Relaxed structures: amorphous SiO2/HfO2 with an oxide layer of 75% Gd and 25% P

Each slab has the added oxide between SiO2 below and HfO2 above. Learned potentials melted, quenched and relaxed it. DFT then relaxed only its middle, for up to 12 steps.

A slab (Gd6Hf24O110P2Si24), relaxed in r2SCAN:
166
Lattice="10.5 0 0 0 10.5 0 0 0 30" pbc="T T F"
O 4.413 2.258 5.453
O 3.94 5.146 5.503
O 2.058 3.404 5.641
O 4.41 7.723 5.757
O 5.436 10.142 5.844
O 2.868 0.084 5.913
O 1.858 6.798 5.912
Si 3.628 3.621 5.987
O 9.622 7.086 5.961
O 7.02 7.79 6.118
Si 4.308 0.776 6.201
O 0.536 1.276 6.15
Si 3.434 6.524 6.239
O 0.703 9.109 6.331
Si 5.616 8.594 6.408
O 10.113 3.799 6.482
Si 0.883 2.815 6.571
O 7.891 5.193 6.591
Si 0.564 7.515 6.589
Si 1.424 10.497 6.65
Si 8.194 6.815 6.712
O 8.135 2.381 7.303
Si 8.693 3.921 7.255
O 3.928 3.719 7.575
O 4.317 1.161 7.793
O 3.536 6.479 7.848
O 5.439 8.671 8.024
O 1.507 2.741 8.087
O 0.491 7.145 8.185
O 1.609 0.13 8.272
O 6.822 0.281 8.321
O 8.406 7.182 8.293
Si 4.563 2.6 8.53
Si 7.302 1.797 8.587
O 6.127 2.892 8.628
O 8.848 4.271 8.816
Si 1.221 1.483 9.074
Si 9.74 7.282 9.231
Si 6.03 9.64 9.175
O 10.143 1.527 9.341
Si 3.749 6.523 9.461
O 5.378 6.271 9.776
O 4.036 2.728 10.004
O 7.776 1.833 10.124
O 9.843 8.694 10.055
O 3.218 7.833 10.182
O 7.004 8.791 10.162
O 4.876 10.218 10.167
O 3.058 5.274 10.323
Si 8.929 4.683 10.367
O 9.794 6.075 10.359
O 1.918 1.453 10.547
Si 9.281 1.839 10.668
O 7.46 5.006 10.97
Si 6.069 5.804 11.145
Si 3.211 2.155 11.232
O 9.557 3.387 11.174
O 9.444 0.563 11.623
Si 9.772 9.44 11.553
Si 7.039 8.609 11.775
Si 4.745 10.271 11.786
Si 3.37 4.888 11.902
O 5.046 4.914 12.048
O 4.199 1.246 12.116
Gd 2.1 7.764 12.084
O 2.777 3.38 12.178
O 6.453 7.1 12.153
O 8.534 8.685 12.312
O 0.619 9.263 12.313
O 6.182 9.835 12.396
O 3.703 9.308 12.579
O 2.715 5.877 12.928
O 8.958 5.393 14.334
Si 3.473 9.422 14.291
O 2.208 8.378 14.37
Gd 6.836 5.909 14.546
O 2.938 0.391 14.645
O 4.786 8.776 14.944
Gd 1.444 1.999 15.028
O 10.104 3.376 15.395
O 9.761 8.11 15.398
O 3.137 3.368 15.504
O 4.966 5.188 15.512
P 9.195 4.562 15.616
Hf 0.942 9.044 15.902
O 0.474 0.404 15.984
O 7.703 4.288 16.052
P 3.874 4.414 16.288
O 7.012 7.077 16.337
O 9.795 5.497 16.737
Gd 4.439 7.525 16.703
O 2.939 5.54 16.82
Hf 8.885 7.503 17.007
O 2.688 8.824 16.991
O 4.481 3.829 17.6
O 0.09 8.654 17.772
Gd 6.707 4.793 18.296
O 5.108 8.79 18.509
O 8.13 8.844 18.507
O 8.57 3.63 18.637
Gd 3.17 10.191 18.634
O 5.033 0.944 18.705
O 1.302 3.67 18.654
O 4.731 6.182 18.703
O 8.505 6.278 18.717
O 1.164 0.769 18.77
O 8.265 0.863 18.779
O 1.277 6.215 18.835
Hf 2.946 5.003 18.94
Hf 9.942 10.194 18.972
Hf 10.136 4.829 19.058
Hf 6.578 10.138 19.136
O 6.427 3.352 19.976
O 2.953 8.569 20.103
Hf 1.343 2.23 20.193
Hf 8.331 2.35 20.199
O 3.258 3.411 20.155
Hf 4.858 7.492 20.224
Hf 4.837 2.176 20.293
Hf 1.266 7.508 20.327
Hf 8.239 7.508 20.304
O 10.085 8.709 20.354
O 10.133 3.413 20.541
O 6.567 8.745 20.581
O 3.065 0.946 20.703
O 10.022 0.916 20.696
O 3.064 6.119 20.719
O 10.032 6.141 20.741
O 6.596 6.227 20.653
O 6.595 0.908 20.761
O 1.318 2.069 22.359
O 4.819 2.067 22.357
O 8.319 2.067 22.357
O 1.318 7.32 22.366
O 4.817 7.318 22.361
O 8.323 7.316 22.364
O 1.32 4.794 22.559
O 4.819 4.793 22.557
O 8.322 4.792 22.557
O 1.321 10.042 22.556
O 4.821 10.041 22.554
O 8.324 10.04 22.556
Hf 3.071 0.656 22.842
Hf 6.573 0.655 22.841
Hf 10.072 0.656 22.843
Hf 3.07 5.908 22.849
Hf 6.571 5.905 22.848
Hf 10.071 5.908 22.851
Hf 1.319 3.32 23.945
Hf 4.82 3.318 23.942
Hf 8.321 3.318 23.943
Hf 1.321 8.572 23.949
Hf 4.821 8.571 23.945
Hf 8.323 8.57 23.947
O 3.072 2.025 24.312
O 6.57 2.026 24.311
O 10.068 2.024 24.316
O 3.076 7.277 24.321
O 6.568 7.277 24.316
O 10.069 7.275 24.325
O 3.069 4.466 24.372
O 6.57 4.466 24.37
O 10.07 4.465 24.373
O 3.07 9.718 24.369
O 6.572 9.718 24.368
O 10.073 9.717 24.372

A slab (Gd6Hf24O110P2Si24), relaxed in r2SCAN:
166
Lattice="10.5 0 0 0 10.5 0 0 0 30" pbc="T T F"
O 0.461 9.756 5.366
O 0.655 1.933 5.471
O 9.621 7.134 5.561
O 3.019 0.403 5.799
O 9.746 4.379 5.865
Si 1.363 0.512 5.975
O 8.379 9.39 6.049
Si 9.87 8.713 6.059
Si 10.28 2.947 6.456
Si 9.252 5.818 6.509
O 5.738 10.232 6.479
O 7.651 5.815 6.914
O 3.642 8.702 6.917
Si 4.124 10.233 6.856
O 8.962 2.128 6.994
O 4.944 6.432 6.992
Si 7.14 9.61 7.106
O 2.16 6.698 7.455
O 0.056 8.493 7.512
O 1.25 0.537 7.592
Si 3.674 7.267 7.627
Si 6.43 6.566 7.707
O 0.745 3.134 7.772
O 6.796 8.162 7.77
O 10.139 5.967 7.865
Si 0.728 7.141 8.108
O 7.773 0.113 8.22
O 4.055 0.388 8.35
Si 8.644 1.46 8.446
Si 0.999 1.764 8.628
O 6.143 5.999 9.228
O 3.961 7.389 9.223
O 10.049 1.303 9.25
O 7.761 2.417 9.521
O 2.064 2.091 9.738
O 0.881 7.284 9.693
Si 4.635 0.707 9.811
O 4.86 2.331 9.801
Si 4.85 6.366 10.136
O 6.009 10.406 10.173
O 4.084 4.953 10.424
O 3.508 0.368 10.943
Si 4.499 3.468 10.916
Si 7.409 2.794 11.061
O 8.688 10.292 11.081
Si 2.409 1.546 11.249
Si 0.71 7.558 11.27
O 0.542 9.184 11.432
Si 7.086 10.403 11.417
O 5.386 7.087 11.457
O 6.019 3.656 11.562
O 0.955 1.112 11.814
O 3.291 2.831 11.831
O 2.147 7.075 11.94
Si 10.168 10.476 11.868
O 6.978 1.439 11.989
O 8.45 3.492 12.048
O 10.012 6.862 12.065
O 6.515 9.291 12.446
Si 5.535 8.027 12.765
O 4.026 8.389 13.212
O 9.797 0.172 13.408
Si 2.702 7.477 13.411
O 3.071 0.655 13.801
Gd 7.215 3.189 13.819
O 6.222 7.176 13.933
Gd 9.848 6.883 14.196
O 1.494 8.217 14.183
O 3.114 6.179 14.372
O 5.439 2.029 14.556
Gd 1.137 10.379 14.58
Si 4.335 0.806 14.754
O 5.891 4.638 14.823
O 0.656 5.373 15.032
Si 6.496 6.146 15.142
O 8.09 5.941 15.192
O 9.707 8.881 15.325
O 5.063 9.992 15.31
Si 2.143 5.58 15.534
O 3.658 1.458 16.175
O 0.892 1.798 16.193
Gd 4.81 3.356 16.364
O 8.536 3.445 16.407
O 2.751 4.274 16.379
O 5.715 6.595 16.515
O 7.543 8.922 16.624
P 9.002 9.24 16.599
O 1.813 9.896 16.787
O 9.128 0.267 16.877
O 2.128 6.477 16.944
Hf 9.898 2.03 17.307
Gd 5.625 9.78 17.324
Hf 2.339 1.151 17.555
P 7.965 4.09 17.687
O 6.488 4.415 17.675
O 9.806 8.457 17.708
O 5.857 1.632 17.75
Gd 2.162 8.309 18.149
Hf 1.993 4.878 18.344
O 8.69 5.287 18.291
O 4.374 8.035 18.335
O 0.408 3.575 18.395
Hf 5.458 6.468 18.464
O 3.185 2.783 18.605
O 3.597 -0.001 18.701
O 8.206 2.875 18.693
O 0.389 1.08 18.913
O 7.237 7.455 18.854
O 3.921 5.187 19.061
O 0.817 6.471 19.137
Hf 9.437 7.066 19.118
O 7.066 10.326 19.398
Hf 6.611 1.702 19.46
O 5.949 3.729 20.215
O 9.257 8.973 20.225
Hf 3.847 3.418 20.333
O 1.839 9.25 20.319
Hf 0.238 2.982 20.39
O 1.936 4.159 20.483
Hf 7.097 8.575 20.496
Hf 3.644 10.244 20.63
Hf 0.139 10.329 20.557
O 4.941 1.511 20.765
O 9.206 4.14 20.817
O 5.935 6.506 20.832
Hf 7.426 4.899 20.875
O 5.273 9.252 20.852
O 1.927 1.386 21.023
O 9.348 1.402 20.994
O 8.637 6.66 20.957
O 0.242 2.931 22.58
O 3.739 2.933 22.577
O 7.24 2.934 22.577
O 0.244 8.184 22.573
O 3.742 8.183 22.575
O 7.244 8.184 22.574
O 0.241 0.404 22.773
O 3.741 0.406 22.77
O 7.243 0.408 22.771
O 0.238 5.656 22.774
O 3.742 5.656 22.773
O 7.239 5.656 22.772
Hf 1.991 1.52 23.061
Hf 5.492 1.52 23.059
Hf 8.993 1.521 23.062
Hf 1.99 6.77 23.057
Hf 5.491 6.771 23.058
Hf 8.989 6.77 23.06
Hf 0.24 4.184 24.163
Hf 3.74 4.183 24.162
Hf 7.238 4.184 24.162
Hf 0.241 9.431 24.161
Hf 3.741 9.434 24.159
Hf 7.242 9.434 24.159
O 1.991 2.888 24.534
O 5.49 2.887 24.532
O 8.992 2.889 24.534
O 1.99 8.138 24.528
O 5.493 8.139 24.529
O 8.991 8.139 24.53
O 1.992 0.079 24.587
O 5.49 0.08 24.584
O 8.99 0.08 24.589
O 1.99 5.329 24.585
O 5.49 5.33 24.586
O 8.987 5.329 24.588

A slab (Gd6Hf24O110P2Si24), relaxed in r2SCAN:
166
Lattice="10.5 0 0 0 10.5 0 0 0 30" pbc="T T F"
O 3.448 8.718 5.334
O 0.634 7.739 5.489
O 6.03 9.548 5.464
O 8.596 8.468 5.822
O 4.009 0.845 5.93
Si 4.506 9.771 6.045
O 7.993 0.663 6.096
Si 2.166 7.961 6.06
O 9.42 3.087 6.214
Si 7.485 9.611 6.237
O 9.349 5.873 6.306
O 2.666 6.396 6.286
O 3.148 3.468 6.398
Si 9.773 7.464 6.378
O 10.472 0.589 6.48
Si 9.185 1.55 6.774
Si 3.411 1.947 6.993
Si 9.834 4.478 7.019
Si 2.521 4.906 6.994
O 0.948 4.583 7.168
O 1.863 9.152 7.174
Si 1.078 0.036 7.536
O 4.611 9.432 7.643
O 2.069 1.305 7.651
O 7.209 9.273 7.8
O 10.144 7.732 7.955
O 4.399 2.02 8.29
O 8.902 1.745 8.374
O 3.348 5.159 8.351
O 9.188 4.302 8.508
Si 5.838 8.989 8.598
O 0.243 10.16 8.876
O 5.655 7.423 8.986
Si 0.248 8.548 9.24
Si 9.383 2.949 9.346
O 1.784 8.043 9.583
O 0.429 2.815 9.76
Si 3.764 1.858 9.906
Si 3.59 4.862 9.897
O 6.01 9.751 9.994
O 3.435 3.365 10.318
O 2.329 1.175 10.433
O 5.054 5.326 10.355
Si 5.474 6.9 10.516
O 9.924 8.234 10.59
O 8.431 3.097 10.665
O 2.437 5.697 10.711
O 4.967 1.363 10.857
Si 2.494 7.345 10.854
O 4.068 7.678 11.017
Si 1.033 2.043 11.094
Si 6.024 0.209 11.284
O 6.818 6.838 11.357
O 7.488 0.821 11.606
O 10.109 1.312 11.641
Si 8.617 1.943 11.916
O 9.875 5.907 11.945
Si 10.297 7.469 11.991
Gd 7.863 5.071 12.08
O 1.478 7.5 12.132
O 1.457 3.044 12.243
O 5.545 9.873 12.571
Gd 1.738 5.002 13.02
O 8.256 2.933 13.136
O 9.661 8.234 13.219
O 3.924 5.462 13.363
O 5.387 7.446 13.613
O 6.392 5.184 13.929
Si 5.867 8.993 13.888
P 5.093 6.011 14.154
O 7.438 9.019 14.213
O 0.498 5.734 14.53
Si 9.028 8.897 14.552
O 9.782 10.317 14.71
O 4.915 9.513 15.086
Gd 7.428 3.372 15.412
O 0.189 2.368 15.582
O 4.757 6.136 15.635
O 5.318 2.446 15.775
O 9.24 7.9 15.839
Si 9.836 0.997 15.861
O 8.281 1.407 16.054
O 2.899 1.786 16.104
O 8.912 4.895 16.307
Hf 10.472 6.295 16.271
P 4.268 1.941 16.721
O 2.383 4.669 16.685
Si 5.208 9.531 16.688
O 1.65 7.219 16.819
O 6.802 9.579 16.873
Hf 1.421 2.974 17.038
Hf 3.353 6.384 17.132
O 10.482 0.394 17.205
O 4.747 0.529 17.316
O 7.206 3.258 17.529
O 4.425 8.401 17.53
O 4.08 2.766 18.019
Gd 7.864 7.994 17.963
Gd 7.401 1.046 18.21
O 6.891 6.018 18.182
O 0.172 4.014 18.303
Hf 8.506 4.457 18.287
O 9.586 6.503 18.393
O 1.57 1.849 18.779
O 4.149 5.898 18.922
Hf 0.503 0.034 19.124
O 8.983 9.789 19.078
O 2.056 9.505 19.319
O 8.946 2.608 19.403
O 6.381 9.929 19.531
O 6.128 2.405 19.731
O 1.626 6.664 19.77
Gd 4.159 9.492 19.849
Hf 6.168 6.077 20.026
Hf 4.188 2.745 20.05
Hf 0.584 2.938 20.192
Hf 10.294 6.44 20.238
O 7.328 7.626 20.213
O 7.666 4.767 20.289
O 2.447 3.925 20.405
Hf 3.133 5.882 20.644
O 0.129 1.076 20.841
Hf 7.924 9.503 20.791
O 4.188 1.007 20.905
Hf 7.612 2.78 20.917
O 4.548 7.53 20.903
O 4.872 4.536 20.983
O 10.173 4.562 21.002
O 9.806 8.14 21.023
O 7.931 0.907 21.247
O 1.003 2.712 22.596
O 6.253 2.702 22.597
O 1.005 6.201 22.59
O 6.254 6.205 22.593
O 1.005 9.704 22.595
O 6.255 9.698 22.596
O 3.727 2.702 22.789
O 8.976 2.707 22.787
O 3.729 6.202 22.786
O 8.979 6.205 22.783
O 3.729 9.701 22.787
O 8.98 9.707 22.789
Hf 4.844 0.951 23.08
Hf 10.093 0.958 23.079
Hf 4.844 4.453 23.079
Hf 10.096 4.456 23.077
Hf 4.847 7.951 23.08
Hf 10.096 7.953 23.074
Hf 2.259 2.704 24.178
Hf 7.509 2.704 24.18
Hf 2.26 6.201 24.175
Hf 7.512 6.202 24.177
Hf 2.26 9.7 24.177
Hf 7.511 9.702 24.178
O 0.966 0.959 24.549
O 6.216 0.953 24.549
O 6.219 4.456 24.549
O 0.968 7.953 24.546
O 3.406 0.95 24.602
O 8.657 0.955 24.605
O 0.968 4.459 24.552
O 3.409 4.452 24.603
O 8.66 4.454 24.602
O 3.409 7.951 24.603
O 6.219 7.954 24.553
O 8.661 7.952 24.599

A slab (Gd6Hf24O110P2Si24), relaxed in r2SCAN:
166
Lattice="10.5 0 0 0 10.5 0 0 0 30" pbc="T T F"
O 0.962 0.732 5.529
O 6.463 9.793 5.476
O 8.982 10.395 5.536
O 8.366 7.775 5.713
O 3.79 0.089 5.757
O 9.45 2.54 5.777
O 7.145 3.904 5.856
Si 9.97 1.032 6.137
O 9.337 5.275 6.086
Si 7.912 9.303 6.054
O 4.889 5.607 6.16
O 4.597 8.189 6.204
Si 5.062 9.721 6.314
Si 2.286 0.317 6.393
O 4.737 3.018 6.399
Si 8.681 3.822 6.424
Si 5.747 4.28 6.591
Si 9.066 6.73 6.768
Si 4.341 6.861 7.065
O 0.046 7.358 7.098
O 1.889 9.407 7.105
O 2.49 1.681 7.267
O 2.732 6.909 7.41
Si 3.699 2.698 7.589
Si 1.471 7.931 7.662
O 7.829 9.237 7.688
O 9.979 0.842 7.753
O 5.452 10.163 7.853
O 8.748 3.639 8.044
O 8.011 6.479 8.028
O 3.157 4.156 8.13
O 6.177 4.528 8.142
O 5.326 6.929 8.374
Si 6.609 5.971 8.749
Si 6.807 9.943 8.743
O 4.516 2.015 8.808
O 0.675 4.201 8.768
Si 9.316 0.742 9.212
O 7.683 0.763 9.178
Si 9.75 3.605 9.298
O 1.284 8.153 9.26
Si 2.153 4.233 9.405
O 9.812 2.108 9.949
O 9.86 9.866 9.867
O 6.498 9.152 10.083
O 2.477 2.868 10.242
O 6.776 5.834 10.317
Si 3.985 2.227 10.357
O 9.222 4.595 10.432
O 2.312 5.493 10.431
Si 0.166 8.551 10.352
O 9.832 7.187 10.654
O 3.918 0.859 11.171
O 4.849 3.252 11.286
Si 9.583 5.784 11.444
Si 6.84 9.08 11.682
O 0.86 8.992 11.764
Si 6.757 6.148 11.904
Si 2.021 5.595 12.049
O 6.255 7.64 12.077
O 8.357 9.284 12.074
O 3.502 9.096 12.173
O 0.421 5.314 12.26
O 8.298 5.937 12.422
O 5.918 10.199 12.456
Si 4.292 10.477 12.475
Si 4.601 4.066 12.67
O 5.712 5.218 12.683
O 3.056 4.577 12.759
O 2.237 7.002 12.798
Si 2.105 8.62 12.808
Gd 9.786 9.869 13.554
O 4.043 0.493 13.957
O 4.838 3.176 13.995
O 1.623 9.334 14.168
O 6.231 8.117 14.623
O 8.319 0.454 14.71
Gd 6.053 10.448 15.015
O 9.432 8.684 15.313
P 4.36 3.111 15.506
O 2.923 2.669 15.575
O 7.376 6.143 15.879
P 6.45 7.352 15.893
Gd 2.62 0.416 16.016
O 5.244 1.971 16.081
O 4.707 4.426 16.161
O 4.521 9.688 16.424
O 0.237 0.785 16.453
Gd 9.496 6.817 16.455
Hf 9.022 10.302 16.482
O 5.131 6.94 16.619
Gd 2.559 6.923 16.913
O 7.093 8.39 16.907
O 7.209 0.536 17.11
O 0.707 5.564 17.072
O 0.716 8.259 17.251
O 6.991 3.568 18.004
Hf 6.007 1.802 18.091
Hf 5.52 5.072 18.124
O 2.569 0.996 18.208
Hf 5.393 8.83 18.155
O 3.477 5.619 18.38
O 3.373 8.35 18.42
O 9.593 3.51 18.506
O 4.633 3.286 18.638
O 9.423 10.166 18.55
Gd 0.458 1.543 18.653
O 9.175 6.888 18.651
O 5.029 0.151 18.874
Hf 0.276 5.066 18.996
O 5.633 6.96 19.145
Hf 0.264 8.487 19.167
O 1.504 3.567 19.456
O 1.406 6.814 19.649
O 7.001 8.944 19.645
O 7.086 1.663 19.819
Hf 8.168 3.481 19.901
O 6.986 5.151 19.876
O 1.294 9.982 19.862
Hf 3.248 10.438 19.905
Hf 3.459 6.952 20.021
Hf 3.326 3.475 20.097
Hf 7.712 7.037 20.101
Hf 8.206 10.488 20.163
O 9.508 1.644 20.555
O 9.487 5.111 20.589
O 9.317 8.627 20.647
O 3.898 1.68 20.675
O 4.187 5.164 20.697
O 4.162 8.738 20.674
O 2.943 3.428 22.248
O 8.195 3.441 22.227
O 2.945 6.927 22.241
O 8.197 6.939 22.225
O 2.942 10.439 22.241
O 8.195 10.445 22.227
O 0.221 3.439 22.44
O 5.468 3.439 22.431
O 0.223 6.941 22.432
O 5.469 6.937 22.421
O 0.22 10.441 22.437
O 5.466 10.441 22.425
Hf 4.348 1.689 22.727
Hf 9.605 1.691 22.719
Hf 4.351 5.187 22.726
Hf 9.606 5.191 22.715
Hf 4.352 8.687 22.718
Hf 9.607 8.691 22.716
Hf 1.686 3.436 23.832
Hf 6.94 3.441 23.812
Hf 1.688 6.936 23.826
Hf 6.939 6.94 23.807
Hf 1.688 10.437 23.828
Hf 6.936 10.441 23.81
O 2.979 1.681 24.205
O 5.787 1.69 24.247
O 8.226 1.694 24.184
O 2.978 5.185 24.2
O 5.788 5.194 24.247
O 8.227 5.194 24.179
O 2.979 8.682 24.189
O 5.788 8.691 24.24
O 8.227 8.691 24.177
O 0.536 1.688 24.256
O 0.535 5.191 24.252
O 0.537 8.688 24.254

A slab (Gd6Hf24O110P2Si24), relaxed in r2SCAN:
166
Lattice="10.5 0 0 0 10.5 0 0 0 30" pbc="T T F"
O 3.967 4.629 5.328
O 3.258 1.998 5.563
O 1.226 3.705 5.619
O 4.621 7.228 5.661
Si 2.859 3.557 5.923
O 6.643 5.344 5.991
Si 5.016 5.669 6.075
O 6.356 9.007 6.325
O 9.648 1.973 6.391
O 9.304 4.615 6.371
O 8.404 7.239 6.429
O 3.869 9.921 6.38
Si 10.417 3.417 6.601
Si 4.815 8.59 6.595
O 8.76 9.915 6.552
Si 3.644 0.997 6.81
Si 8.084 5.656 6.755
Si 7.81 8.662 6.957
Si 8.967 0.831 7.34
O 5.014 1.647 7.398
O 2.965 3.715 7.534
O 4.716 5.544 7.652
O 7.546 1.38 7.898
O 2.458 1.23 7.952
O 0.539 3.223 8.12
O 4.599 8.04 8.124
O 2.336 6.853 8.308
O 8.011 5.58 8.384
Si 6.07 1.26 8.545
Si 2.073 2.758 8.486
O 9.85 0.458 8.634
Si 3.93 6.607 8.55
O 7.625 8.585 8.59
O 5.637 10.237 8.914
O 10.43 6.488 9.108
O 0.984 8.976 9.2
Si 1.233 7.393 9.373
Si 9.043 5.819 9.616
Si 6.574 9.157 9.667
O 5.908 2.165 9.838
Si 0.176 10.234 9.858
O 2.593 3.18 9.963
O 4.07 6.107 10.072
O 9.269 4.329 10.203
O 1.056 0.966 10.49
O 5.764 8.067 10.522
O 7.396 10.017 10.767
O 8.483 6.688 10.881
O 1.793 7.156 10.889
O 10.007 9.579 11.221
Si 5.988 2.376 11.427
Si 3.133 6.393 11.373
Si 3.095 3.45 11.49
Si 8.905 3.652 11.614
O 7.418 3.059 11.677
O 4.673 3.234 11.778
O 10.083 2.651 11.933
Si 0.874 1.681 11.964
O 2.739 4.957 11.981
Si 5.573 7.656 12.085
O 6.001 1.028 12.339
Si 6.973 10.239 12.311
O 2.229 2.429 12.38
O 6.429 6.314 12.397
Si 8.062 6.299 12.421
O 4.017 7.319 12.372
O 8.819 4.844 12.741
O 6.158 8.945 12.921
Si 9.977 9.886 12.855
O 0.519 0.6 13.074
O 8.363 10.336 13.126
O 8.559 7.094 13.676
O 10.264 8.909 14.062
O 0.646 3.596 15
Gd 9.739 5.481 15.034
Gd 8.412 8.885 15.229
O 2.844 0.388 15.433
O 3.189 3.994 15.491
O 3.365 8.3 15.637
O 8.839 0.957 15.694
O 6.091 1.838 15.931
P 1.723 4.03 15.976
O 8.167 4.315 16.044
O 8.724 6.892 16.267
P 3.161 9.645 16.284
Gd 4.094 2.017 16.424
O 1.42 5.496 16.366
Hf 7.829 2.371 16.56
O 5.814 7.29 16.603
Gd 3.847 6.302 16.764
Gd 0.085 0.626 17.037
Hf 7.179 6.006 17.122
O 9.277 9.33 17.115
O 1.747 3.057 17.223
O 5.543 4.649 17.151
O 1.89 9.512 17.203
O 4.363 10.098 17.17
O 9.487 2.351 17.899
O 7.02 2.436 18.673
O 3.951 2.468 18.722
O 7.395 7.465 18.742
O 3.584 7.651 18.715
O 3.624 5.049 18.789
O 7.438 4.929 18.899
Gd 5.556 9.005 18.886
Hf 5.487 3.907 19.046
O 0.237 7.423 18.965
Hf 9.134 8.816 19.018
O 0.25 4.525 19.148
Hf 1.787 8.869 19.182
O 0.175 10.097 19.169
Hf 2.11 3.8 19.264
Hf 8.969 3.631 19.363
O 7.705 10.161 19.387
O 2.918 10.293 19.795
O 5.435 0.14 20.35
Hf 7.115 1.237 20.422
Hf 3.747 6.481 20.431
Hf 3.813 1.324 20.486
O 5.496 5.319 20.473
Hf 0.243 6.196 20.536
Hf 7.304 6.401 20.511
O 2.071 5.273 20.699
O 2.182 2.577 20.789
O 8.971 5.225 20.799
O 5.485 7.775 20.826
O 8.768 2.438 20.864
O 5.534 2.643 20.866
O 2.012 7.78 20.909
O 8.944 7.793 20.894
O 0.234 1.37 22.55
O 3.739 1.371 22.554
O 7.236 1.373 22.553
O 0.237 6.62 22.55
O 3.738 6.621 22.553
O 7.232 6.622 22.555
O 0.238 3.896 22.745
O 3.74 3.898 22.745
O 7.233 3.899 22.747
O 0.236 9.148 22.745
O 3.739 9.147 22.746
O 7.235 9.149 22.744
Hf 1.989 2.782 23.033
Hf 5.486 2.781 23.037
Hf 8.985 2.782 23.034
Hf 1.987 8.033 23.031
Hf 5.487 8.031 23.035
Hf 8.986 8.033 23.034
Hf 0.238 0.12 24.134
Hf 3.739 0.117 24.137
Hf 7.237 0.118 24.136
Hf 0.238 5.368 24.133
Hf 3.739 5.367 24.136
Hf 7.236 5.367 24.138
O 1.983 1.413 24.507
O 5.49 1.412 24.513
O 8.989 1.412 24.509
O 1.984 6.662 24.503
O 5.487 6.66 24.511
O 8.988 6.659 24.504
O 1.99 4.22 24.56
O 5.485 4.217 24.568
O 8.986 4.218 24.56
O 1.989 9.472 24.558
O 5.488 9.469 24.564
O 8.986 9.47 24.56
